Relaxed surfaces of CrMgVO4 (Imma)

Miller indices refer to the conventional cell with roughly a = 5.9 Å, b = 5.9 Å, c = 8.4 Å. A slab's termination, or an adsorbate's site, needn't be the most stable one. Unless it was free, the lattice is the bulk crystal's, which may come from another functional.

A (110) slab (8 Cr, 8 Mg, 32 O and 8 V atoms, net moment 8 μB), relaxed in r2SCAN:
56
Lattice="8.3495 0 0 -0.0041 8.395 0 0 0 22.9088" pbc="T T F"
Mg 6.613 4.496 6.875
O 8.199 0.213 6.984
O 6.449 2.252 6.998
O 4.256 4.37 6.99
O 2.301 6.149 7.019
O 0.181 4.131 7.123
O 6.196 6.412 7.128
Cr 0.052 2.114 7.198
O 2.009 2.272 7.244
V 2.246 4.222 7.154
Cr 4.187 6.335 7.21
V 6.325 0.15 7.251
O 4.376 8.302 7.254
Mg 1.099 7.406 7.923
Mg 5.04 2.983 8.135
O 0.137 2.192 9.097
O 2.097 4.091 9.122
O 6.415 4.302 9.054
Cr 6.386 6.317 9.107
O 4.381 6.381 9.111
O 6.246 8.321 9.148
V 4.194 0 9.177
Cr 2.103 2.102 9.208
V 0.107 4.238 9.163
O 0.01 6.273 9.196
O 2.188 0.08 9.268
O 4.069 1.97 9.369
Mg 7.377 1.085 10.235
Mg 3.178 5.282 10.184
O 6.485 6.167 11.051
O 2.194 2.075 11.222
V 6.362 4.197 11.242
O 0.019 4.277 11.15
Cr 0.102 6.3 11.211
V 2.098 0.04 11.257
Cr 4.168 2.12 11.313
O 6.174 2.184 11.308
O 4.306 4.125 11.272
O 2.068 6.39 11.322
O 0.105 8.289 11.296
O 4.141 0.104 11.364
Mg 5.512 7.181 12.282
Mg 1.105 3.208 12.495
Cr 6.368 2.139 13.21
O 6.174 4.104 13.168
V 4.231 4.35 13.169
Cr 2.153 6.311 13.22
O 0.196 6.471 13.175
V 8.308 0.025 13.265
O 4.359 2.214 13.293
O 2.02 8.328 13.296
O 6.302 0.173 13.426
O 8.254 1.95 13.399
O 2.355 4.41 13.434
O 4.103 6.453 13.421
Mg 3.941 0.298 13.545

A (110) slab with CO added as an adsorbate (1 C, 8 Cr, 8 Mg, 33 O and 8 V atoms, net moment 8 μB), relaxed in r2SCAN with the first 15 atoms held:
58
Lattice="8.3495 0 0 -0.0041 8.395 0 0 0 22.9088" pbc="T T F"
Mg 6.613 4.496 6.875
O 8.199 0.213 6.984
O 6.449 2.252 6.998
O 4.256 4.37 6.99
O 2.301 6.149 7.019
O 0.181 4.131 7.123
O 6.196 6.412 7.128
Cr 0.052 2.114 7.198
O 2.009 2.272 7.244
V 2.246 4.222 7.154
Cr 4.187 6.335 7.21
V 6.325 0.15 7.251
O 4.376 8.302 7.254
Mg 1.099 7.406 7.923
Mg 5.04 2.983 8.135
O 0.135 2.188 9.098
O 2.096 4.089 9.122
O 6.417 4.303 9.05
Cr 6.39 6.32 9.104
O 4.381 6.384 9.112
Cr 2.1 2.1 9.206
V 0.107 4.236 9.165
O 0.011 6.278 9.198
O 6.25 8.323 9.15
V 4.191 8.394 9.178
O 2.18 0.078 9.269
O 4.066 1.965 9.362
Mg 3.177 5.28 10.181
Mg 7.399 1.067 10.259
O 6.488 6.163 11.048
O 0.023 4.281 11.148
V 2.086 0.036 11.249
O 2.196 2.071 11.217
V 6.366 4.193 11.233
Cr 0.102 6.308 11.213
Cr 4.167 2.12 11.306
O 6.17 2.183 11.289
O 4.308 4.124 11.264
O 2.068 6.387 11.321
O 4.131 0.105 11.361
O 0.109 8.292 11.356
Mg 5.507 7.187 12.26
Mg 1.109 3.2 12.482
Cr 6.377 2.121 13.185
O 6.185 4.091 13.156
V 4.241 4.337 13.162
Cr 2.172 6.301 13.215
O 0.203 6.466 13.174
O 8.256 1.922 13.341
O 4.363 2.212 13.284
O 2.032 8.319 13.295
O 6.283 0.168 13.414
O 2.361 4.402 13.425
O 4.111 6.443 13.409
V 8.321 8.375 13.432
Mg 3.952 0.298 13.545
C 8.3 8.266 15.453
O 8.269 8.186 16.589

A (110) slab with CO added as an adsorbate (1 C, 8 Cr, 8 Mg, 33 O and 8 V atoms, net moment 8 μB), relaxed in r2SCAN with the first 15 atoms held:
58
Lattice="8.3495 0 0 -0.0041 8.395 0 0 0 22.9088" pbc="T T F"
Mg 6.613 4.496 6.875
O 8.199 0.213 6.984
O 6.449 2.252 6.998
O 4.256 4.37 6.99
O 2.301 6.149 7.019
O 0.181 4.131 7.123
O 6.196 6.412 7.128
Cr 0.052 2.114 7.198
O 2.009 2.272 7.244
V 2.246 4.222 7.154
Cr 4.187 6.335 7.21
V 6.325 0.15 7.251
O 4.376 8.302 7.254
Mg 1.099 7.406 7.923
Mg 5.04 2.983 8.135
O 6.405 4.308 9.027
O 0.139 2.2 9.097
O 2.106 4.096 9.125
Cr 6.378 6.311 9.106
O 4.374 6.378 9.116
O 6.243 8.319 9.148
Cr 2.109 2.108 9.206
V 0.111 4.246 9.156
O 0.008 6.268 9.192
V 4.19 8.393 9.182
O 2.189 0.085 9.266
O 4.075 1.974 9.38
Mg 7.38 1.078 10.23
Mg 3.214 5.243 10.229
O 6.487 6.167 11.048
O 8.343 4.258 11.132
V 2.107 0.035 11.249
O 2.199 2.07 11.22
V 6.353 4.181 11.207
Cr 0.096 6.3 11.203
Cr 4.173 2.151 11.322
O 6.182 2.169 11.316
O 4.358 4.13 11.324
O 2.066 6.392 11.303
O 0.11 8.284 11.295
O 4.139 0.109 11.384
Mg 5.501 7.17 12.274
Mg 1.099 3.2 12.467
Cr 6.378 2.142 13.21
O 6.184 4.111 13.157
Cr 2.148 6.278 13.196
O 0.198 6.456 13.167
V 8.307 0.01 13.263
O 4.357 2.234 13.32
O 2.029 8.304 13.293
O 6.288 0.169 13.425
O 8.26 1.936 13.388
V 4.283 4.326 13.431
O 2.35 4.394 13.368
O 4.114 6.381 13.41
Mg 3.942 0.317 13.539
C 4.372 4.296 15.451
O 4.43 4.25 16.589

A (110) slab with CO added as an adsorbate (1 C, 8 Cr, 8 Mg, 33 O and 8 V atoms, net moment 8 μB), relaxed in r2SCAN with the first 15 atoms held:
58
Lattice="8.3495 0 0 -0.0041 8.395 0 0 0 22.9088" pbc="T T F"
Mg 6.613 4.496 6.875
O 8.199 0.213 6.984
O 6.449 2.252 6.998
O 4.256 4.37 6.99
O 2.301 6.149 7.019
O 0.181 4.131 7.123
O 6.196 6.412 7.128
Cr 0.052 2.114 7.198
O 2.009 2.272 7.244
V 2.246 4.222 7.154
Cr 4.187 6.335 7.21
V 6.325 0.15 7.251
O 4.376 8.302 7.254
Mg 1.099 7.406 7.923
Mg 5.04 2.983 8.135
O 0.138 2.193 9.096
O 2.096 4.09 9.123
O 6.415 4.302 9.054
Cr 6.385 6.318 9.109
O 4.38 6.382 9.112
O 6.245 8.321 9.149
V 4.193 0 9.175
Cr 2.104 2.1 9.208
V 0.108 4.238 9.163
O 0.009 6.273 9.198
O 2.187 0.08 9.268
O 4.07 1.968 9.368
Mg 7.379 1.083 10.232
Mg 3.179 5.279 10.182
O 6.48 6.173 11.057
O 2.197 2.074 11.223
V 6.361 4.2 11.241
O 0.018 4.277 11.15
Cr 0.099 6.299 11.213
V 2.102 0.036 11.256
Cr 4.171 2.116 11.313
O 6.178 2.182 11.306
O 4.308 4.121 11.267
O 2.068 6.385 11.32
O 0.109 8.288 11.291
O 4.137 0.105 11.365
Mg 5.486 7.207 12.269
Mg 1.106 3.208 12.491
Cr 6.377 2.135 13.205
O 6.178 4.098 13.168
V 4.235 4.339 13.162
Cr 2.156 6.3 13.216
O 0.203 6.466 13.178
V 8.317 0.021 13.255
O 4.367 2.217 13.289
O 2.014 8.32 13.293
O 6.334 0.163 13.421
O 8.263 1.949 13.402
O 2.357 4.403 13.438
O 4.11 6.424 13.417
Mg 3.905 0.331 13.62
C 4.59 8.021 15.714
O 5.066 7.511 16.596

A (110) slab with CO added as an adsorbate (1 C, 8 Cr, 8 Mg, 33 O and 8 V atoms, net moment 8 μB), relaxed in r2SCAN with the first 15 atoms held:
58
Lattice="8.3495 0 0 -0.0041 8.395 0 0 0 22.9088" pbc="T T F"
Mg 6.613 4.496 6.875
O 8.199 0.213 6.984
O 6.449 2.252 6.998
O 4.256 4.37 6.99
O 2.301 6.149 7.019
O 0.181 4.131 7.123
O 6.196 6.412 7.128
Cr 0.052 2.114 7.198
O 2.009 2.272 7.244
V 2.246 4.222 7.154
Cr 4.187 6.335 7.21
V 6.325 0.15 7.251
O 4.376 8.302 7.254
Mg 1.099 7.406 7.923
Mg 5.04 2.983 8.135
O 6.42 4.304 9.047
O 0.128 2.175 9.102
O 2.1 4.094 9.131
V 0.12 4.222 9.148
O 4.38 6.375 9.106
O 6.248 8.307 9.144
O 2.172 0.083 9.235
Cr 2.099 2.092 9.198
O -0.003 6.271 9.216
Cr 6.368 6.319 9.159
V 4.191 8.39 9.175
O 4.06 1.972 9.342
Mg 7.378 1.028 10.25
Mg 3.215 5.277 10.192
O -0.002 4.254 11.138
V 2.133 0.017 11.217
O 4.103 0.125 11.214
O 2.209 2.061 11.206
V 6.362 4.183 11.18
O 6.484 6.142 11.174
Cr 0.11 6.282 11.197
Cr 4.183 2.089 11.282
O 6.223 2.182 11.319
O 4.348 4.098 11.258
O 2.076 6.346 11.332
O 0.153 8.267 11.306
Mg 1.123 3.181 12.449
V 4.222 4.224 13.149
O 4.425 2.076 13.245
Cr 6.389 2.079 13.22
Cr 2.232 6.253 13.216
Mg 6.347 6.318 13.233
O 0.148 6.427 13.201
O 2.144 8.244 13.249
Mg 4.296 8.372 13.21
V 0.113 0.07 13.261
O 6.196 4.134 13.254
O 8.299 1.946 13.401
O 2.353 4.348 13.43
O 4.222 6.293 13.441
O 6.428 0.062 13.466
C 6.944 5.821 15.485
O 7.454 5.395 16.394

A (110) slab with CO added as an adsorbate (1 C, 8 Cr, 8 Mg, 33 O and 8 V atoms, net moment 8 μB), relaxed in r2SCAN with the first 15 atoms held:
58
Lattice="8.3495 0 0 -0.0041 8.395 0 0 0 22.9088" pbc="T T F"
Mg 6.613 4.496 6.875
O 8.199 0.213 6.984
O 6.449 2.252 6.998
O 4.256 4.37 6.99
O 2.301 6.149 7.019
O 0.181 4.131 7.123
O 6.196 6.412 7.128
Cr 0.052 2.114 7.198
O 2.009 2.272 7.244
V 2.246 4.222 7.154
Cr 4.187 6.335 7.21
V 6.325 0.15 7.251
O 4.376 8.302 7.254
Mg 1.099 7.406 7.923
Mg 5.04 2.983 8.135
O 6.42 4.303 9.041
O 0.129 2.174 9.102
O 2.101 4.094 9.131
V 0.12 4.222 9.147
Cr 6.37 6.32 9.15
O 4.381 6.375 9.105
O 6.249 8.309 9.144
O 2.176 0.081 9.241
Cr 2.1 2.091 9.2
O 0 6.27 9.21
V 4.193 8.389 9.183
O 4.062 1.97 9.346
Mg 3.212 5.28 10.192
Mg 7.378 1.031 10.251
O 8.346 4.256 11.134
V 2.136 0.019 11.226
O 4.102 0.127 11.238
O 2.208 2.064 11.209
V 6.36 4.181 11.171
O 6.484 6.144 11.151
Cr 0.112 6.285 11.19
Cr 4.181 2.089 11.288
O 6.223 2.183 11.325
O 4.347 4.099 11.253
O 2.075 6.347 11.338
O 0.154 8.268 11.3
Mg 1.118 3.186 12.45
V 4.223 4.239 13.144
O 4.424 2.107 13.248
Cr 6.391 2.098 13.224
Cr 2.22 6.25 13.221
Mg 6.34 6.327 13.163
O 0.119 6.429 13.198
V 0.099 0.067 13.258
O 6.196 4.165 13.25
O 2.119 8.244 13.255
Mg 4.29 8.382 13.277
O 8.293 1.951 13.398
O 2.351 4.35 13.431
O 4.226 6.287 13.438
O 6.431 0.059 13.467
C 3.741 0.538 15.536
O 3.27 1.026 16.435

A (110) slab with H2O added as an adsorbate (8 Cr, 2 H, 8 Mg, 33 O and 8 V atoms, net moment 8 μB), relaxed in r2SCAN with the first 15 atoms held:
59
Lattice="8.3495 0 0 -0.0041 8.395 0 0 0 22.9088" pbc="T T F"
Mg 6.613 4.496 6.875
O 8.199 0.213 6.984
O 6.449 2.252 6.998
O 4.256 4.37 6.99
O 2.301 6.149 7.019
O 0.181 4.131 7.123
O 6.196 6.412 7.128
Cr 0.052 2.114 7.198
O 2.009 2.272 7.244
V 2.246 4.222 7.154
Cr 4.187 6.335 7.21
V 6.325 0.15 7.251
O 4.376 8.302 7.254
Mg 1.099 7.406 7.923
Mg 5.04 2.983 8.135
O 0.14 2.195 9.099
O 2.104 4.087 9.12
V 0.117 4.247 9.144
O 6.412 4.315 9.052
Cr 6.376 6.322 9.137
O 4.371 6.38 9.112
O 6.253 8.324 9.143
Cr 2.105 2.096 9.205
O 0.002 6.282 9.222
V 4.189 8.386 9.165
O 2.168 0.083 9.257
O 4.073 1.952 9.355
Mg 7.407 1.054 10.24
Mg 3.198 5.253 10.195
O 8.333 4.273 11.13
O 6.456 6.232 11.105
V 2.162 0.01 11.23
O 4.149 0.074 11.244
O 2.217 2.052 11.222
O 4.337 4.061 11.226
Cr 0.077 6.297 11.237
Cr 4.197 2.079 11.297
V 6.332 4.198 11.252
O 2.068 6.358 11.322
O 0.15 8.285 11.336
O 6.2 2.114 11.351
Mg 5.349 7.271 12.289
Mg 1.074 3.196 12.423
Cr 6.406 2.164 13.231
O 6.216 4.08 13.188
V 4.252 4.305 13.174
Cr 2.191 6.233 13.209
O 0.246 6.441 13.214
O 4.376 2.24 13.283
O 2.071 8.291 13.322
V 0.093 8.379 13.298
O 8.289 1.928 13.419
O 2.354 4.328 13.391
O 4.141 6.189 13.352
O 6.404 0.096 13.498
Mg 3.531 0.786 14.184
H 5.907 0.025 14.4
O 4.796 0.226 15.453
H 4.76 7.864 16.036

A (110) slab with H2O added as an adsorbate (8 Cr, 2 H, 8 Mg, 33 O and 8 V atoms, net moment 8 μB), relaxed in r2SCAN with the first 15 atoms held:
59
Lattice="8.3495 0 0 -0.0041 8.395 0 0 0 22.9088" pbc="T T F"
Mg 6.613 4.496 6.875
O 8.199 0.213 6.984
O 6.449 2.252 6.998
O 4.256 4.37 6.99
O 2.301 6.149 7.019
O 0.181 4.131 7.123
O 6.196 6.412 7.128
Cr 0.052 2.114 7.198
O 2.009 2.272 7.244
V 2.246 4.222 7.154
Cr 4.187 6.335 7.21
V 6.325 0.15 7.251
O 4.376 8.302 7.254
Mg 1.099 7.406 7.923
Mg 5.04 2.983 8.135
O 6.42 4.304 9.049
O 0.128 2.175 9.101
O 2.099 4.093 9.131
V 0.119 4.222 9.148
O 4.38 6.375 9.105
O 6.247 8.307 9.144
O 2.172 0.082 9.235
Cr 2.098 2.09 9.197
O -0.004 6.271 9.216
Cr 6.368 6.319 9.162
V 4.191 8.389 9.173
O 4.058 1.971 9.339
Mg 7.378 1.027 10.249
Mg 3.213 5.278 10.188
O 8.346 4.253 11.139
V 2.132 0.016 11.218
O 4.104 0.123 11.21
O 2.209 2.06 11.205
V 6.362 4.187 11.183
O 6.484 6.142 11.185
Cr 0.112 6.283 11.198
Cr 4.183 2.088 11.279
O 6.223 2.186 11.312
O 4.348 4.098 11.251
O 2.08 6.346 11.334
O 0.155 8.27 11.306
Mg 1.124 3.178 12.448
V 4.221 4.223 13.139
O 4.426 2.072 13.239
Cr 6.391 2.069 13.21
Cr 2.224 6.25 13.221
O 0.154 6.426 13.196
Mg 4.304 8.365 13.199
V 0.117 0.066 13.262
O 6.196 4.123 13.265
Mg 6.388 6.322 13.272
O 2.147 8.242 13.25
O 8.301 1.947 13.408
O 2.353 4.343 13.435
O 6.429 0.069 13.451
O 4.213 6.287 13.482
H 6.808 5.109 15.374
O 6.481 6.019 15.391
H 5.548 5.95 15.628

A (110) slab with H2O added as an adsorbate (8 Cr, 2 H, 8 Mg, 33 O and 8 V atoms, net moment 8 μB), relaxed in r2SCAN with the first 15 atoms held:
59
Lattice="8.3495 0 0 -0.0041 8.395 0 0 0 22.9088" pbc="T T F"
Mg 6.613 4.496 6.875
O 8.199 0.213 6.984
O 6.449 2.252 6.998
O 4.256 4.37 6.99
O 2.301 6.149 7.019
O 0.181 4.131 7.123
O 6.196 6.412 7.128
Cr 0.052 2.114 7.198
O 2.009 2.272 7.244
V 2.246 4.222 7.154
Cr 4.187 6.335 7.21
V 6.325 0.15 7.251
O 4.376 8.302 7.254
Mg 1.099 7.406 7.923
Mg 5.04 2.983 8.135
O 6.421 4.304 9.044
O 0.126 2.174 9.103
O 2.099 4.094 9.131
V 0.119 4.222 9.148
O 4.381 6.376 9.105
O 6.249 8.309 9.144
O 2.169 0.082 9.241
Cr 2.096 2.092 9.199
O 0.001 6.274 9.216
Cr 6.371 6.321 9.153
V 4.191 8.39 9.176
O 4.058 1.973 9.342
Mg 3.214 5.278 10.19
Mg 7.386 1.017 10.262
O -0.002 4.258 11.136
V 2.124 0.018 11.222
O 4.099 0.125 11.212
O 2.207 2.062 11.209
V 6.364 4.18 11.174
O 6.486 6.144 11.159
Cr 0.114 6.293 11.199
Cr 4.182 2.089 11.281
O 6.225 2.183 11.318
O 4.348 4.098 11.255
O 2.079 6.344 11.341
O 0.155 8.272 11.332
Mg 1.114 3.185 12.446
V 4.235 4.217 13.147
O 4.429 2.075 13.244
Cr 6.394 2.068 13.215
Cr 2.244 6.233 13.222
Mg 6.356 6.324 13.177
O 0.138 6.419 13.212
Mg 4.32 8.364 13.2
V 0.159 0.029 13.346
O 6.199 4.153 13.253
O 2.171 8.231 13.266
O 8.302 1.967 13.44
O 2.36 4.333 13.439
O 4.238 6.283 13.444
O 6.417 0.054 13.459
H 0.293 1.347 15.226
O 0.354 0.408 15.508
H 1.28 0.283 15.743

A (110) slab with H2O added as an adsorbate (8 Cr, 2 H, 8 Mg, 33 O and 8 V atoms, net moment 8 μB), relaxed in r2SCAN with the first 15 atoms held:
59
Lattice="8.3495 0 0 -0.0041 8.395 0 0 0 22.9088" pbc="T T F"
Mg 6.613 4.496 6.875
O 8.199 0.213 6.984
O 6.449 2.252 6.998
O 4.256 4.37 6.99
O 2.301 6.149 7.019
O 0.181 4.131 7.123
O 6.196 6.412 7.128
Cr 0.052 2.114 7.198
O 2.009 2.272 7.244
V 2.246 4.222 7.154
Cr 4.187 6.335 7.21
V 6.325 0.15 7.251
O 4.376 8.302 7.254
Mg 1.099 7.406 7.923
Mg 5.04 2.983 8.135
O 6.414 4.305 9.022
O 0.131 2.173 9.103
O 2.107 4.098 9.135
V 0.121 4.224 9.145
Cr 6.364 6.313 9.149
O 4.375 6.371 9.109
O 6.245 8.305 9.143
O 2.174 0.087 9.237
Cr 2.102 2.099 9.199
O 8.346 6.274 9.209
V 4.19 8.386 9.178
O 4.066 1.976 9.356
Mg 7.381 1.021 10.244
Mg 3.251 5.241 10.234
O -0.001 4.253 11.128
V 2.14 0.014 11.214
O 4.107 0.127 11.223
O 2.212 2.061 11.213
V 6.353 4.171 11.16
O 6.487 6.136 11.15
Cr 0.113 6.278 11.182
Cr 4.185 2.104 11.289
O 6.225 2.166 11.329
O 4.378 4.088 11.317
O 2.077 6.34 11.329
O 0.159 8.265 11.306
Mg 1.102 3.187 12.424
Cr 6.413 2.076 13.22
O 6.204 4.143 13.215
Cr 2.211 6.238 13.212
Mg 6.34 6.274 13.164
O 0.119 6.421 13.2
Mg 4.305 8.328 13.203
V 0.107 0.04 13.259
O 4.421 2.086 13.293
O 2.151 8.224 13.254
O 8.302 1.935 13.396
V 4.221 4.124 13.35
O 6.418 0.043 13.472
O 2.294 4.339 13.467
O 4.218 6.24 13.452
H 2.928 3.976 15.266
O 3.871 3.883 15.512
H 3.988 2.936 15.653

A (110) slab (8 Cr, 8 Mg, 32 O and 8 V atoms, net moment 8 μB), relaxed in r2SCAN with the first 15 atoms held:
56
Lattice="8.3495 0 0 -0.0041 8.395 0 0 0 22.9088" pbc="T T F"
Mg 6.613 4.496 6.875
O 8.199 0.213 6.984
O 6.449 2.252 6.998
O 4.256 4.37 6.99
O 2.301 6.149 7.019
O 0.181 4.131 7.123
O 6.196 6.412 7.128
Cr 0.052 2.114 7.198
O 2.009 2.272 7.244
V 2.246 4.222 7.154
Cr 4.187 6.335 7.21
V 6.325 0.15 7.251
O 4.376 8.302 7.254
Mg 1.099 7.406 7.923
Mg 5.04 2.983 8.135
O 6.42 4.303 9.044
O 0.128 2.174 9.102
O 2.1 4.095 9.132
V 0.12 4.222 9.148
O 4.38 6.375 9.106
O 6.248 8.309 9.144
O 2.173 0.083 9.237
Cr 2.099 2.092 9.199
O -0.001 6.271 9.213
Cr 6.369 6.32 9.152
V 4.191 8.391 9.176
O 4.061 1.973 9.345
Mg 3.214 5.278 10.195
Mg 7.377 1.03 10.253
O -0.003 4.254 11.137
V 2.131 0.018 11.221
O 4.102 0.126 11.219
O 2.207 2.062 11.208
V 6.361 4.179 11.176
O 6.484 6.142 11.157
Cr 0.112 6.283 11.194
Cr 4.181 2.09 11.287
O 6.222 2.182 11.328
O 4.347 4.1 11.262
O 2.076 6.347 11.339
O 0.152 8.267 11.307
Mg 1.119 3.183 12.454
Cr 6.388 2.088 13.229
V 4.225 4.226 13.154
Cr 2.225 6.25 13.224
Mg 6.346 6.321 13.175
O 0.124 6.428 13.202
Mg 4.294 8.375 13.22
V 0.112 0.065 13.265
O 4.424 2.081 13.25
O 6.195 4.157 13.257
O 2.139 8.241 13.254
O 8.293 1.945 13.399
O 2.354 4.348 13.43
O 4.229 6.295 13.445
O 6.424 0.053 13.474
